Relaxed crystal structures

Cd2ZnAsI3 (Pm), relaxed in r2SCAN+rVV10:
{"group": "Pm", "cell": {"a": 7.144, "b": 4.454, "c": 7.758, "beta": 90.48}, "sites": [["Cd", "1a", 0, 0, 0], ["Cd", "1b", 0.0303, 0.5, 0.5796], ["Zn", "1a", 0.4702, 0, 0.7451], ["As", "1a", 0.1421, 0, 0.7009], ["I", "1a", 0.6106, 0, 0.0574], ["I", "1b", 0.1325, 0.5, 0.2112], ["I", "1b", 0.6151, 0.5, 0.5709]]}

Zn2SnAs2I2 (P-4m2), relaxed in r2SCAN+rVV10:
{"group": "P-4m2", "cell": {"a": 4.156, "c": 12.017}, "sites": [["Sn", "1a", 0, 0, 0], ["As", "2g", 0, 0.5, 0.1326], ["Zn", "2f", 0.5, 0.5, 0.2377], ["I", "2g", 0, 0.5, 0.6266]]}

Zn2SnSb2I2 (P-4m2), relaxed in r2SCAN+rVV10:
{"group": "P-4m2", "cell": {"a": 4.405, "c": 12.126}, "sites": [["Sn", "1a", 0, 0, 0], ["Sb", "2g", 0, 0.5, 0.1434], ["Zn", "2f", 0.5, 0.5, 0.2561], ["I", "2g", 0, 0.5, 0.6171]]}

Zn2GeAs2I2 (P-4m2), relaxed in r2SCAN+rVV10:
{"group": "P-4m2", "cell": {"a": 4.033, "c": 11.98}, "sites": [["Ge", "1a", 0, 0, 0], ["As", "2g", 0, 0.5, 0.12], ["Zn", "2f", 0.5, 0.5, 0.2303], ["I", "2g", 0, 0.5, 0.63]]}

HgZnGeTe4 (I-4), relaxed in r2SCAN+rVV10:
{"group": "I-4", "cell": {"a": 5.965, "c": 12.266}, "sites": [["Ge", "2a", 0, 0, 0], ["Zn", "2b", 0, 0, 0.5], ["Hg", "2c", 0, 0.5, 0.25], ["Te", "8g", 0.2775, 0.2126, 0.1284]]}

HgZnGeTe4 (I-4), relaxed in r2SCAN+rVV10:
{"group": "I-4", "cell": {"a": 6.25, "c": 11.505}, "sites": [["Ge", "2a", 0, 0, 0], ["Zn", "2c", 0, 0.5, 0.25], ["Hg", "2d", 0, 0.5, 0.75], ["Te", "8g", 0.2436, 0.2692, 0.1111]]}

AgZnSbTe4 (I-4), relaxed in r2SCAN:
{"group": "I-4", "cell": {"a": 6.375, "c": 11.752}, "sites": [["Sb", "2a", 0, 0, 0], ["Zn", "2c", 0, 0.5, 0.25], ["Ag", "2d", 0, 0.5, 0.75], ["Te", "8g", 0.2531, 0.2714, 0.1217]]}

HfZn2As2I2 (P-3m1), relaxed in r2SCAN:
{"group": "P-3m1", "cell": {"a": 4.06, "c": 14.167}, "sites": [["Hf", "1a", 0, 0, 0], ["As", "2d", "1/3", "2/3", 0.099], ["Zn", "2d", "1/3", "2/3", 0.2617], ["I", "2d", "1/3", "2/3", 0.6362]]}

HgZnSnTe4 (I-4), relaxed in r2SCAN+rVV10:
{"group": "I-4", "cell": {"a": 6.212, "c": 12.1}, "sites": [["Sn", "2a", 0, 0, 0], ["Zn", "2c", 0, 0.5, 0.25], ["Hg", "2d", 0, 0.5, 0.75], ["Te", "8g", 0.2591, 0.2856, 0.1167]]}

HgZnSnTe4 (P-421m), relaxed in r2SCAN+rVV10:
{"group": "P-42_1m", "cell": {"a": 6.176, "c": 12.223}, "sites": [["Zn", "2a", 0, 0, 0], ["Hg", "2b", 0, 0, 0.5], ["Sn", "2c", 0, 0.5, 0.2438], ["Te", "4e", 0.2699, 0.7699, 0.1228], ["Te", "4e", 0.777, 0.277, 0.6445]]}

Zn2AuInSn2Te8 (P-4), relaxed in r2SCAN:
{"group": "P-4", "cell": {"a": 6.211, "c": 12.258}, "sites": [["Zn", "1a", 0, 0, 0], ["Zn", "1c", 0.5, 0.5, 0], ["Au", "1b", 0, 0, 0.5], ["In", "1d", 0.5, 0.5, 0.5], ["Sn", "2g", 0, 0.5, 0.245], ["Te", "4h", 0.2675, 0.7691, 0.123], ["Te", "4h", 0.7789, 0.2664, 0.6374]]}

Zn2AuInSn2Te8 (P-4), relaxed in r2SCAN+rVV10:
{"group": "P-4", "cell": {"a": 6.14, "c": 12.173}, "sites": [["Zn", "1a", 0, 0, 0], ["Zn", "1c", 0.5, 0.5, 0], ["Au", "1b", 0, 0, 0.5], ["In", "1d", 0.5, 0.5, 0.5], ["Sn", "2g", 0, 0.5, 0.2455], ["Te", "4h", 0.2712, 0.7727, 0.1242], ["Te", "4h", 0.7838, 0.271, 0.6389]]}

Zn2AuInSn2Te8 (C2/m), relaxed in r2SCAN+rVV10:
{"group": "I2/m", "cell": {"a": 8.187, "b": 8.143, "c": 12.834, "beta": 90.98}, "sites": [["Zn", "4i", 0.2517, 0, 0.1123], ["Au", "2c", 0, 0, 0.5], ["In", "2b", 0.5, 0, 0.5], ["Sn", "4f", 0.25, 0.25, 0.75], ["Te", "4i", 0.0137, 0, 0.2455], ["Te", "4i", 0.4853, 0, 0.2591], ["Te", "8j", 0.2653, 0.262, -0.0124]]}

Zn2AuInSn2Te8 (P222), relaxed in r2SCAN+rVV10:
{"group": "P222", "cell": {"a": 6.099, "b": 6.178, "c": 12.141}, "sites": [["Zn", "1a", 0, 0, 0], ["Zn", "1e", 0.5, 0.5, 0], ["Au", "1d", 0, 0, 0.5], ["In", "1h", 0.5, 0.5, 0.5], ["Sn", "2s", 0, 0.5, 0.2448], ["Te", "4u", 0.2735, 0.774, 0.1253], ["Te", "4u", 0.2713, 0.2166, 0.3604]]}
